Relaxed surfaces of Sr16Sn7PoO32 (P2/m)

Miller indices refer to the conventional cell with roughly a = 8.2 Å, b = 8.3 Å, c = 12.5 Å, beta = 90.0°. A slab's termination, or an adsorbate's site, needn't be the most stable one. Unless it was free, the lattice is the bulk crystal's, which may come from another functional.

A (001) slab (32 O, 1 Po, 7 Sn and 16 Sr atoms), relaxed in r2SCAN with the first 17 atoms held:
56
Lattice="8.2386 0 0 0 8.2632 0 0 0 25.8453" pbc="T T F"
O 1.975 4.132 10.362
Sr 2.023 1.904 11.72
Sr 6.211 2.145 11.747
Sr 6.211 6.119 11.747
Sr 2.023 6.359 11.72
O 0.285 0 11.917
O 3.791 0 11.92
O 7.823 4.132 11.896
O 4.597 4.132 12.037
O 6.188 1.716 14.105
O 2.036 2.39 14.081
O 2.036 5.874 14.081
O 6.188 6.547 14.105
Sr 4.232 0 14.297
Sr 8.121 0 14.312
Sr 0.088 4.132 14.28
Sr 3.996 4.132 14.323
O 3.569 4.132 7.718
O 4.515 0 7.841
O 7.902 0 7.841
O 0.464 4.132 7.878
Sr 1.986 2.207 8.002
Sr 1.986 6.056 8.002
Sr 6.203 1.827 8.052
Sr 6.203 6.436 8.052
O 6.254 4.132 9.309
O 2.04 0 9.531
O 4.097 1.992 9.849
Po 4.112 4.132 9.826
O 4.097 6.271 9.849
Sn 0.002 0 9.866
Sn 4.102 0 9.856
O 8.226 2.055 9.864
Sn 8.224 4.132 9.863
O 8.226 6.208 9.864
O 6.184 0 10.178
O 2.055 0 15.765
O 6.183 4.132 15.772
Sn 2.05 2.074 16.115
O 4.111 2.066 16.102
Sn 6.172 2.056 16.128
O 8.231 2.06 16.125
Sn 2.05 6.19 16.115
O 4.111 6.198 16.102
Sn 6.172 6.207 16.128
O 8.231 6.203 16.125
O 6.171 0 16.495
O 2.047 4.132 16.467
Sr 0.19 0 17.902
Sr 3.924 0 17.896
Sr 4.293 4.132 17.902
Sr 8.037 4.132 17.893
O 2.06 1.674 18.107
O 6.161 2.465 18.116
O 6.161 5.798 18.116
O 2.06 6.589 18.107

A (010) slab (64 O, 2 Po, 14 Sn and 32 Sr atoms), relaxed in r2SCAN with the first 40 atoms held:
112
Lattice="8.2386 0 0 0.0053 12.49 0 0 0 30.1844" pbc="T T F"
Sr 6.21 1.852 11.994
Sr 2.034 10.638 11.994
O 0 0 12.146
O 4.119 0 12.081
Sr 2.023 1.879 12.234
O 0.003 6.245 12.152
O 4.122 6.245 12.155
Sn 6.186 6.236 12.154
Sn 2.058 6.254 12.154
Sr 6.221 10.611 12.234
O 6.197 4.213 12.479
O 2.046 8.277 12.479
Sn 0 0 14.221
Po 4.119 0 14.221
O 6.258 0.493 14.221
O 0.41 2.028 14.221
O 3.636 2.168 14.221
Sr 8.145 4.412 14.221
Sr 4.237 4.455 14.221
O 2.057 5.926 14.221
O 6.187 6.564 14.221
Sr 4.007 8.035 14.221
Sr 0.099 8.079 14.221
O 4.608 10.322 14.221
O 7.833 10.462 14.221
O 1.986 11.997 14.221
O 6.197 4.213 15.963
O 2.046 8.277 15.963
Sr 2.023 1.879 16.208
Sr 6.221 10.611 16.208
O 0 0 16.297
O 0.003 6.245 16.291
O 4.122 6.245 16.287
Sn 6.186 6.236 16.289
Sn 2.058 6.254 16.289
O 4.119 0 16.361
Sr 6.21 1.852 16.449
Sr 2.034 10.638 16.449
O 2.045 4.237 16.636
O 6.199 8.253 16.636
O 0 0 7.989
O 4.119 0 7.96
O 6.187 4.195 7.998
O 2.057 8.295 7.998
Sn 6.182 6.185 8.126
Sn 2.062 6.305 8.126
Sr 6.186 1.877 8.238
O 0.003 6.245 8.172
O 4.122 6.245 8.168
Sr 2.058 10.613 8.238
Sr 2.069 1.876 8.253
O 2.061 4.267 8.349
O 6.183 8.223 8.349
Sr 6.175 10.614 8.253
Sn 0 0 10.05
Sn 4.119 0 10.015
O 4.332 2.055 10.003
O 3.911 10.435 10.003
O 2.056 0.218 10.113
O 8.028 2.054 10.054
Sr 0.086 4.47 10.06
Sr 4.032 4.466 10.061
O 6.177 5.958 10.148
O 2.067 6.532 10.148
Sr 4.212 8.024 10.061
Sr 8.158 8.02 10.06
O 0.216 10.436 10.054
O 6.188 12.272 10.113
O 2.046 4.221 11.826
O 6.198 8.269 11.826
Sn 0 0 18.317
O 2.069 0.264 18.343
O 7.982 2.054 18.268
Sr 0.097 4.421 18.32
Sr 4.007 4.42 18.321
Sr 4.237 8.07 18.321
Sr 8.147 8.069 18.32
O 0.262 10.436 18.268
O 6.175 12.226 18.343
Sn 4.119 0 18.388
O 4.387 2.044 18.382
O 6.174 5.935 18.351
O 2.07 6.555 18.351
O 3.857 10.446 18.382
O 2.039 4.212 20.2
O 6.205 8.278 20.2
O 0 0 20.301
O 0.003 6.245 20.34
O 4.122 6.245 20.325
Sr 6.155 1.816 20.375
Sn 6.187 6.225 20.415
Sn 2.056 6.265 20.415
Sr 2.089 10.674 20.375
O 4.119 0 20.471
Sr 2.088 1.784 20.467
Sr 6.155 10.706 20.467
O 6.207 4.204 20.687
O 2.037 8.286 20.687
O 4.039 2.1 22.117
O 4.205 10.39 22.117
O 0.102 2.021 22.246
Sr 0.041 4.369 22.18
Sr 4.132 4.425 22.197
Sr 4.112 8.065 22.197
Sr 8.203 8.121 22.18
O 8.142 10.469 22.246
Sn 0 0 22.307
O 6.224 0.097 22.276
O 2.02 12.393 22.276
O 2.082 6.029 22.47
O 6.161 6.461 22.47
Po 4.119 0 22.613

A (100) slab (64 O, 2 Po, 14 Sn and 32 Sr atoms), relaxed in r2SCAN with the first 42 atoms held:
112
Lattice="8.2632 0 0 0 12.49 0 0 0 30.3057" pbc="T T F"
O 4.132 2.024 11.894
O 0 10.438 12.012
Sr 0 4.44 12.193
Sr 4.132 8.075 12.208
O 2.062 6.242 12.303
O 6.201 6.242 12.303
Sn 0 12.487 12.303
O 2.056 12.487 12.303
Sn 4.132 12.487 12.303
O 6.207 12.487 12.303
Sr 4.132 4.408 12.399
Sr 0 8.043 12.413
O 0 2.045 12.594
O 4.132 10.459 12.713
O 4.132 0.489 14.284
Sr 1.904 1.848 14.332
Sr 6.359 1.848 14.332
O 2.39 4.209 14.346
O 5.874 4.209 14.346
O 1.716 8.249 14.346
O 6.547 8.249 14.346
Sr 2.145 10.607 14.325
Sr 6.119 10.607 14.325
O 0 5.895 14.367
Sn 2.064 6.232 14.359
Sn 6.199 6.232 14.359
O 4.132 6.56 14.358
O 0 12.183 14.352
O 4.132 10.317 15.939
O 0 2.047 16.1
Sr 4.132 4.45 16.307
Sr 0 8.056 16.302
O 2.066 6.24 16.422
O 6.198 6.24 16.422
Sn 0 12.485 16.422
O 1.991 12.485 16.422
Po 4.132 12.485 16.422
O 6.272 12.485 16.422
Sr 0 4.423 16.543
Sr 4.132 8.03 16.538
O 0 10.433 16.745
O 4.132 2.163 16.906
Po 4.132 12.414 8.045
O 0 2.028 8.117
O 2.068 6.248 8.164
O 6.195 6.248 8.164
Sn 0 0.045 8.324
Sr 0 4.341 8.436
Sr 4.132 4.399 8.427
Sr 0 8.097 8.442
O 4.132 10.336 8.389
O 2.024 12.454 8.4
O 6.239 12.454 8.4
Sr 4.132 8.035 8.46
O 0 10.485 8.516
O 4.132 2.073 8.602
Sr 2.179 1.784 10.23
Sr 6.084 1.784 10.23
O 1.835 4.198 10.218
O 6.428 4.198 10.218
Sn 2.06 6.234 10.227
Sn 6.203 6.234 10.227
O 2.271 8.274 10.241
O 5.992 8.274 10.241
Sr 2.001 10.685 10.22
Sr 6.262 10.685 10.22
O 4.132 12.255 10.204
O 0 0.29 10.323
O 4.132 6.022 10.311
O 0 6.456 10.303
O 4.132 5.949 18.445
O 0 6.562 18.441
O 0 0.257 18.522
Sr 2.147 1.869 18.518
Sr 6.116 1.869 18.518
O 1.747 4.215 18.467
O 6.516 4.215 18.467
Sn 2.063 6.253 18.456
Sn 6.2 6.253 18.456
O 2.361 8.295 18.451
O 5.903 8.295 18.451
Sr 1.901 10.639 18.5
Sr 6.362 10.639 18.5
O 4.132 12.062 18.617
O 4.132 2.031 20.36
O 0 10.432 20.385
Sr 0 4.445 20.501
O 2.066 6.258 20.466
O 6.197 6.258 20.466
Sr 4.132 8.059 20.515
O 2.061 12.477 20.541
O 6.202 12.477 20.541
Sn 0 0.014 20.604
Sr 4.132 4.476 20.614
Sr 0 7.998 20.637
Sn 4.132 12.454 20.645
O 0 2.05 20.837
O 4.132 10.431 21.014
Sr 2.085 1.872 22.374
Sr 6.178 1.872 22.374
O 2.169 4.226 22.375
O 6.094 4.226 22.375
O 1.953 8.249 22.407
O 6.31 8.249 22.407
Sr 2.032 10.601 22.398
Sr 6.231 10.601 22.398
O 0 6.127 22.482
Sn 2.066 6.237 22.489
Sn 6.197 6.237 22.489
O 4.132 6.343 22.476
O 4.132 0.3 22.675
O 0 12.268 22.653
